Relaxed structures from a DFT study of B on C's site at the 30° Shockley partial in C (Fd-3m)

They can include metastable forms and reference structures, such as a clean host or a free molecule. Learned potentials proposed many of the starting structures, and made any amorphous part.

The defect in the dipole's cell (BC575, charge -1), relaxed in r2SCAN:
576
Lattice="13.4648 -12.3769 0.6472 12.7765 12.3769 -0.4994 0 0 10.0687" pbc="T T T"
C 7.856 5.918 -0.177
C 10.813 3.852 -0.057
C 16.621 4.382 -0.075
C 12.256 5.909 -0.054
C 16.61 5.913 -0.086
C 9.328 6.43 -0.111
C 18.055 6.433 -0.128
C 9.339 7.982 -0.093
C 9.402 1.783 -0.024
C 13.777 1.8 0.012
C 10.849 2.31 -0.017
C 15.212 2.32 -0.011
C 15.181 3.86 -0.044
C 12.267 4.368 -0.045
C 13.71 6.422 -0.049
C 13.717 7.962 -0.035
C 10.814 8.489 -0.043
C 15.168 8.471 -0.044
C 10.851 10.035 0.007
C 15.191 10.01 -0.008
C 12.325 10.548 0.032
C 8.116 -0.292 0.133
C 12.399 -0.262 0.085
C 9.508 0.237 0.076
C 13.832 0.256 0.065
C 8.142 -1.854 0.206
C 18.378 -4.367 0.307
C 6.736 -3.941 0.312
C 6.734 -2.455 0.303
C 5.279 -4.429 0.374
C 19.846 -3.837 0.376
C 19.855 -2.27 0.36
C 3.85 -1.86 0.468
C 21.363 -1.811 0.578
C 3.884 -0.282 0.56
C 2.503 0.25 0.624
C 2.627 1.815 0.742
C 25.875 -0.261 0.763
C 24.455 0.268 0.799
C 4.128 2.317 0.804
B 21.495 -0.223 0.853
C 4.16 3.863 0.864
C 21.667 2.386 0.996
C 21.682 3.909 1.009
C 5.643 4.358 0.977
C 7.12 6.445 1.045
C 20.222 1.906 1.128
C 8.607 3.843 1.139
C 18.788 4.413 1.112
C 18.782 5.932 1.107
C 6.025 -0.436 1.202
C 7.183 1.745 1.155
C 15.95 1.811 1.249
C 8.639 2.295 1.187
C 17.377 2.34 1.204
C 13.003 3.854 1.224
C 17.352 3.878 1.171
C 10.07 4.365 1.179
C 14.45 4.37 1.215
C 10.062 5.913 1.167
C 14.437 5.908 1.205
C 11.526 6.425 1.199
C 15.885 6.422 1.185
C 11.536 7.97 1.216
C 15.888 7.954 1.194
C 12.999 8.481 1.234
C 14.579 -0.256 1.333
C 18.877 -0.201 1.328
C 11.659 0.251 1.334
C 16.009 0.266 1.307
C 11.594 1.795 1.267
C 13.037 2.313 1.258
C 13.033 10.024 1.276
C 14.491 10.537 1.279
C 11.746 -10.541 1.384
C 13.204 -10.028 1.386
C 13.239 -8.484 1.43
C 14.701 -7.974 1.446
C 13.235 -3.859 1.441
C 13.202 -2.318 1.408
C 10.288 -1.815 1.418
C 14.644 -1.8 1.399
C 10.228 -0.272 1.361
C 7.346 0.203 1.351
C 10.35 -7.959 1.471
C 10.354 -6.427 1.481
C 14.713 -6.43 1.465
C 11.801 -5.912 1.46
C 16.176 -5.919 1.496
C 11.789 -4.375 1.451
C 16.168 -4.371 1.486
C 8.886 -3.882 1.496
C 17.63 -3.85 1.525
C 8.861 -2.345 1.464
C 17.601 -2.301 1.479
C 19.056 -1.75 1.509
C 20.185 0.438 1.486
C 19.117 -6.453 1.619
C 7.456 -5.935 1.56
C 7.45 -4.416 1.556
C 6.008 -1.909 1.55
C 20.594 -4.366 1.686
C 4.556 -3.916 1.657
C 4.572 -2.393 1.672
C 22.079 -3.871 1.801
C 22.102 -2.324 1.846
C 4.737 0.213 1.794
C 23.606 -1.815 1.919
C 1.782 -0.271 1.863
C 0.364 0.259 1.9
C 23.738 -0.246 2.049
C 22.365 0.296 2.123
C 4.864 1.765 2.059
C 22.392 1.858 2.204
C 6.385 2.247 2.303
C 6.385 3.823 2.286
C 20.959 4.426 2.293
C 7.856 5.918 2.341
C 19.502 2.459 2.368
C 19.5 3.942 2.359
C 7.858 4.355 2.357
C 16.623 4.381 2.442
C 16.611 5.914 2.431
C 9.328 6.43 2.408
C 18.057 6.432 2.389
C 9.339 7.982 2.426
C 18.109 0.286 2.54
C 9.394 1.781 2.496
C 13.779 1.8 2.529
C 18.094 1.851 2.464
C 10.846 2.307 2.501
C 15.215 2.32 2.506
C 10.812 3.851 2.46
C 15.183 3.86 2.473
C 12.267 4.367 2.473
C 12.256 5.909 2.463
C 13.711 6.422 2.467
C 13.72 7.963 2.482
C 10.813 8.489 2.476
C 15.174 8.474 2.473
C 10.848 10.034 2.524
C 15.204 10.015 2.507
C 13.911 -10.55 2.631
C 12.406 -0.261 2.601
C 16.722 -0.242 2.595
C 9.469 0.24 2.607
C 13.838 0.257 2.582
C 12.323 10.546 2.553
C 11.047 -10.01 2.674
C 15.384 -10.036 2.655
C 11.071 -8.474 2.709
C 15.423 -8.492 2.706
C 12.521 -7.965 2.699
C 12.529 -6.426 2.715
C 13.983 -5.914 2.718
C 9.618 -4.386 2.742
C 13.971 -4.373 2.71
C 11.057 -3.864 2.71
C 15.425 -3.857 2.722
C 11.027 -2.325 2.678
C 15.389 -2.315 2.683
C 8.119 -1.835 2.728
C 12.462 -1.805 2.655
C 16.835 -1.789 2.69
C 8.025 -0.301 2.661
C 16.898 -7.989 2.755
C 8.184 -6.436 2.795
C 16.911 -6.436 2.774
C 9.628 -5.917 2.752
C 18.382 -5.924 2.84
C 18.382 -4.361 2.824
C 6.716 -3.899 2.833
C 6.701 -2.354 2.824
C 5.277 -4.42 2.892
C 19.858 -3.83 2.892
C 19.861 -2.259 2.871
C 3.885 -1.859 2.982
C 21.396 -1.773 3.102
C 3.989 -0.301 3.064
C 2.551 0.246 3.123
C 20.262 0.435 3.172
C 25.872 -0.262 3.294
C 21.583 -0.213 3.322
C 24.456 0.266 3.328
C 2.639 1.811 3.253
C 4.134 2.309 3.317
C 4.164 3.861 3.378
C 20.254 1.907 3.543
C 21.678 2.401 3.493
C 21.685 3.918 3.523
C 5.645 4.358 3.493
C 18.787 4.416 3.64
C 18.781 5.934 3.633
C 7.121 6.447 3.562
C 7.161 1.738 3.682
C 8.632 2.289 3.707
C 17.374 2.341 3.727
C 8.603 3.84 3.657
C 13.004 3.854 3.741
C 17.35 3.879 3.695
C 10.069 4.363 3.696
C 14.45 4.37 3.731
C 10.061 5.911 3.684
C 14.437 5.907 3.722
C 11.526 6.424 3.716
C 15.884 6.421 3.703
C 11.537 7.969 3.733
C 15.886 7.952 3.713
C 18.964 -0.203 3.768
C 11.663 0.251 3.843
C 15.999 0.265 3.836
C 11.596 1.795 3.782
C 15.947 1.811 3.773
C 13.038 2.313 3.775
C 13.001 8.479 3.75
C 13.036 10.022 3.791
C 14.495 10.537 3.792
C 11.747 -10.541 3.906
C 13.204 -10.027 3.907
C 13.238 -8.484 3.948
C 13.201 -2.318 3.926
C 10.29 -1.815 3.929
C 14.642 -1.8 3.919
C 10.235 -0.271 3.868
C 14.573 -0.256 3.86
C 7.27 0.201 3.936
C 10.352 -7.955 3.987
C 14.701 -7.973 3.964
C 10.355 -6.425 3.998
C 14.713 -6.429 3.983
C 11.801 -5.912 3.978
C 16.178 -5.917 4.014
C 11.789 -4.375 3.969
C 16.17 -4.368 4.003
C 8.887 -3.882 4.007
C 13.235 -3.859 3.959
C 17.635 -3.845 4.042
C 8.863 -2.345 3.976
C 17.607 -2.293 3.993
C 19.078 -1.741 4.016
C 19.118 -6.451 4.136
C 7.456 -5.935 4.07
C 7.451 -4.416 4.063
C 20.594 -4.361 4.203
C 4.552 -3.919 4.18
C 4.562 -2.4 4.208
C 5.983 -1.906 4.161
C 22.075 -3.865 4.317
C 22.103 -2.312 4.374
C 23.6 -1.814 4.441
C 1.796 -0.272 4.37
C 4.658 0.219 4.377
C 0.378 0.257 4.406
C 5.97 -0.433 4.525
C 23.691 -0.249 4.572
C 22.246 0.296 4.633
C 4.843 1.775 4.588
C 22.353 1.855 4.716
C 6.378 2.259 4.824
C 6.381 3.827 4.804
C 20.961 4.418 4.809
C 19.538 2.352 4.878
C 19.521 3.897 4.869
C 7.857 4.356 4.874
C 7.856 5.919 4.857
C 16.61 5.914 4.949
C 9.328 6.43 4.923
C 18.054 6.433 4.907
C 9.34 7.983 4.94
C 18.213 0.296 5.041
C 9.403 1.783 5.011
C 13.776 1.8 5.047
C 18.119 1.831 4.975
C 10.849 2.309 5.017
C 15.212 2.32 5.024
C 10.813 3.851 4.977
C 15.181 3.86 4.991
C 12.267 4.367 4.99
C 16.621 4.382 4.959
C 12.256 5.909 4.98
C 13.71 6.421 4.985
C 13.718 7.961 4.999
C 10.816 8.488 4.991
C 15.169 8.471 4.991
C 10.854 10.031 5.04
C 15.192 10.01 5.027
C 13.917 -10.551 5.145
C 12.399 -0.262 5.12
C 16.769 -0.244 5.096
C 9.509 0.237 5.111
C 13.831 0.256 5.101
C 12.328 10.546 5.066
C 11.035 -10.02 5.191
C 15.389 -10.037 5.17
C 11.065 -8.478 5.226
C 15.425 -8.493 5.221
C 12.519 -7.968 5.217
C 12.528 -6.427 5.232
C 13.983 -5.914 5.236
C 13.972 -4.372 5.227
C 11.055 -3.864 5.228
C 15.427 -3.856 5.239
C 11.023 -2.324 5.196
C 15.393 -2.313 5.199
C 8.142 -1.853 5.24
C 12.459 -1.805 5.173
C 16.845 -1.787 5.204
C 8.116 -0.292 5.168
C 16.9 -7.99 5.271
C 8.181 -6.435 5.313
C 16.912 -6.436 5.29
C 9.627 -5.917 5.27
C 9.615 -4.385 5.26
C 18.381 -4.36 5.341
C 6.736 -3.941 5.346
C 6.734 -2.455 5.337
C 18.383 -5.924 5.357
C 5.279 -4.428 5.409
C 19.855 -3.828 5.411
C 19.854 -2.251 5.393
C 3.85 -1.86 5.502
C 21.377 -1.77 5.635
C 3.885 -0.282 5.594
C 2.505 0.25 5.658
C 25.879 -0.263 5.796
C 24.46 0.265 5.831
C 2.629 1.815 5.776
C 4.129 2.317 5.839
C 21.506 -0.216 5.899
C 4.161 3.863 5.898
C 21.668 2.389 6.027
C 21.682 3.913 6.043
C 5.643 4.359 6.011
C 18.788 4.412 6.146
C 18.782 5.932 6.142
C 7.121 6.446 6.078
C 6.026 -0.436 6.236
C 7.183 1.745 6.189
C 20.231 1.905 6.151
C 8.639 2.295 6.221
C 17.378 2.34 6.238
C 8.607 3.842 6.173
C 17.352 3.877 6.206
C 10.071 4.364 6.212
C 14.45 4.37 6.249
C 10.062 5.911 6.201
C 14.437 5.908 6.239
C 11.526 6.424 6.233
C 15.885 6.422 6.22
C 15.888 7.954 6.229
C 16.011 0.266 6.342
C 11.594 1.795 6.301
C 15.951 1.81 6.284
C 13.037 2.313 6.293
C 13.003 3.854 6.259
C 11.537 7.969 6.251
C 13 8.48 6.268
C 13.034 10.023 6.311
C 14.492 10.537 6.313
C 11.749 -10.542 6.418
C 13.206 -10.028 6.42
C 13.202 -2.318 6.442
C 14.645 -1.8 6.434
C 10.228 -0.272 6.395
C 14.58 -0.256 6.368
C 18.894 -0.207 6.35
C 7.347 0.203 6.386
C 11.659 0.251 6.368
C 13.239 -8.485 6.464
C 10.35 -7.959 6.505
C 14.702 -7.974 6.481
C 10.354 -6.426 6.515
C 14.713 -6.43 6.499
C 11.801 -5.912 6.495
C 16.177 -5.919 6.531
C 11.789 -4.375 6.486
C 16.169 -4.37 6.52
C 8.886 -3.882 6.53
C 13.235 -3.859 6.476
C 8.861 -2.345 6.499
C 17.601 -2.299 6.513
C 10.288 -1.815 6.452
C 19.058 -1.75 6.545
C 20.216 0.432 6.497
C 7.456 -5.934 6.595
C 7.45 -4.416 6.591
C 17.632 -3.848 6.56
C 6.008 -1.909 6.585
C 19.118 -6.451 6.653
C 20.595 -4.364 6.719
C 4.556 -3.916 6.692
C 4.572 -2.393 6.706
C 22.079 -3.87 6.831
C 4.737 0.213 6.828
C 22.11 -2.323 6.89
C 1.784 -0.271 6.897
C 0.367 0.258 6.932
C 23.612 -1.82 6.953
C 23.741 -0.255 7.069
C 22.357 0.275 7.125
C 4.864 1.765 7.093
C 22.39 1.855 7.228
C 6.385 2.247 7.338
C 6.384 3.823 7.32
C 20.959 4.426 7.327
C 19.507 2.449 7.401
C 19.503 3.937 7.39
C 7.858 4.354 7.391
C 7.856 5.918 7.374
C 9.328 6.429 7.439
C 18.057 6.432 7.424
C 9.394 1.781 7.531
C 18.099 1.848 7.497
C 10.846 2.307 7.536
C 15.216 2.319 7.54
C 10.812 3.851 7.495
C 15.183 3.859 7.508
C 12.267 4.367 7.507
C 16.624 4.381 7.476
C 12.256 5.909 7.498
C 16.612 5.914 7.466
C 13.711 6.422 7.502
C 9.34 7.978 7.458
C 13.72 7.963 7.516
C 10.814 8.487 7.51
C 15.174 8.474 7.507
C 15.204 10.015 7.542
C 12.406 -0.261 7.636
C 16.733 -0.243 7.626
C 9.469 0.24 7.641
C 13.839 0.257 7.616
C 18.127 0.286 7.572
C 13.78 1.8 7.563
C 10.85 10.032 7.561
C 12.324 10.546 7.586
C 13.913 -10.551 7.665
C 11.048 -10.016 7.705
C 15.385 -10.036 7.689
C 11.07 -8.476 7.743
C 15.423 -8.492 7.74
C 12.521 -7.966 7.733
C 12.528 -6.426 7.749
C 13.972 -4.373 7.744
C 11.057 -3.864 7.744
C 11.027 -2.325 7.712
C 15.391 -2.315 7.717
C 12.462 -1.805 7.689
C 16.838 -1.789 7.725
C 8.025 -0.301 7.696
C 16.899 -7.989 7.789
C 8.183 -6.436 7.829
C 16.911 -6.436 7.808
C 9.628 -5.917 7.787
C 13.983 -5.914 7.753
C 9.618 -4.386 7.777
C 15.426 -3.857 7.756
C 8.119 -1.835 7.762
C 18.382 -5.925 7.874
C 5.277 -4.42 7.927
C 18.382 -4.361 7.858
C 6.716 -3.898 7.868
C 19.858 -3.833 7.927
C 6.701 -2.354 7.858
C 19.863 -2.263 7.908
C 3.885 -1.859 8.017
C 21.402 -1.781 8.141
C 3.989 -0.301 8.099
C 2.55 0.245 8.157
C 20.28 0.427 8.209
C 25.872 -0.263 8.32
C 21.601 -0.219 8.341
C 2.639 1.81 8.288
C 24.457 0.265 8.357
C 4.134 2.309 8.351
C 4.163 3.86 8.412
C 21.68 2.398 8.526
C 5.644 4.357 8.527
C 20.26 1.899 8.577
C 21.686 3.916 8.554
C 7.12 6.445 8.595
C 7.16 1.738 8.716
C 8.631 2.289 8.741
C 8.603 3.84 8.691
C 17.352 3.877 8.729
C 10.069 4.363 8.73
C 18.788 4.412 8.673
C 10.061 5.911 8.718
C 18.782 5.932 8.666
C 15.884 6.421 8.737
C 15.886 7.952 8.747
C 18.976 -0.208 8.804
C 11.596 1.795 8.816
C 15.949 1.81 8.806
C 13.038 2.313 8.809
C 17.377 2.34 8.761
C 13.004 3.854 8.775
C 14.45 4.37 8.766
C 14.437 5.908 8.756
C 11.526 6.424 8.75
C 11.537 7.969 8.768
C 13 8.48 8.785
C 13.035 10.023 8.826
C 14.494 10.537 8.827
C 11.747 -10.542 8.939
C 13.204 -10.027 8.94
C 10.235 -0.27 8.902
C 14.576 -0.257 8.893
C 11.663 0.251 8.877
C 16.004 0.265 8.868
C 13.238 -8.484 8.982
C 10.352 -7.956 9.021
C 14.701 -7.973 8.998
C 10.355 -6.426 9.032
C 14.713 -6.429 9.017
C 11.802 -5.912 9.012
C 16.177 -5.918 9.048
C 11.789 -4.375 9.003
C 16.17 -4.369 9.037
C 8.887 -3.882 9.042
C 13.235 -3.859 8.993
C 8.863 -2.345 9.01
C 13.201 -2.318 8.96
C 17.609 -2.295 9.027
C 10.29 -1.815 8.964
C 14.643 -1.8 8.953
C 7.27 0.201 8.97
C 7.456 -5.936 9.104
C 7.451 -4.417 9.098
C 17.635 -3.847 9.076
C 19.082 -1.748 9.055
C 19.117 -6.454 9.17
C 20.593 -4.367 9.238
C 4.552 -3.92 9.214
C 4.561 -2.4 9.242
C 5.983 -1.906 9.195
C 22.078 -3.873 9.345
C 22.1 -2.332 9.41
C 1.794 -0.272 9.404
C 4.658 0.219 9.412
C 0.374 0.258 9.44
C 23.596 -1.815 9.475
C 5.969 -0.433 9.559
C 23.696 -0.246 9.595
C 22.276 0.305 9.63
C 4.842 1.775 9.622
C 22.361 1.853 9.742
C 6.381 3.827 9.839
C 20.962 4.415 9.843
C 6.377 2.259 9.858
C 19.539 2.348 9.917
C 19.522 3.893 9.903
C 7.857 4.356 9.908
C 18.12 1.83 10.009
C 16.77 -0.244 10.129
C 18.215 0.296 10.08
C 13.915 -10.551 10.179
C 11.035 -10.016 10.224
C 15.387 -10.037 10.204
C 11.024 -2.325 10.23
C 15.394 -2.313 10.233
C 12.459 -1.805 10.207
C 16.846 -1.787 10.238
C 11.066 -8.477 10.26
C 15.424 -8.494 10.255
C 12.519 -7.967 10.251
C 16.898 -7.991 10.305
C 8.181 -6.437 10.346
C 12.528 -6.426 10.266
C 16.911 -6.439 10.325
C 9.627 -5.918 10.304
C 13.983 -5.914 10.27
C 9.615 -4.386 10.294
C 13.973 -4.372 10.261
C 11.056 -3.864 10.262
C 15.427 -3.856 10.273
C 18.38 -5.928 10.391
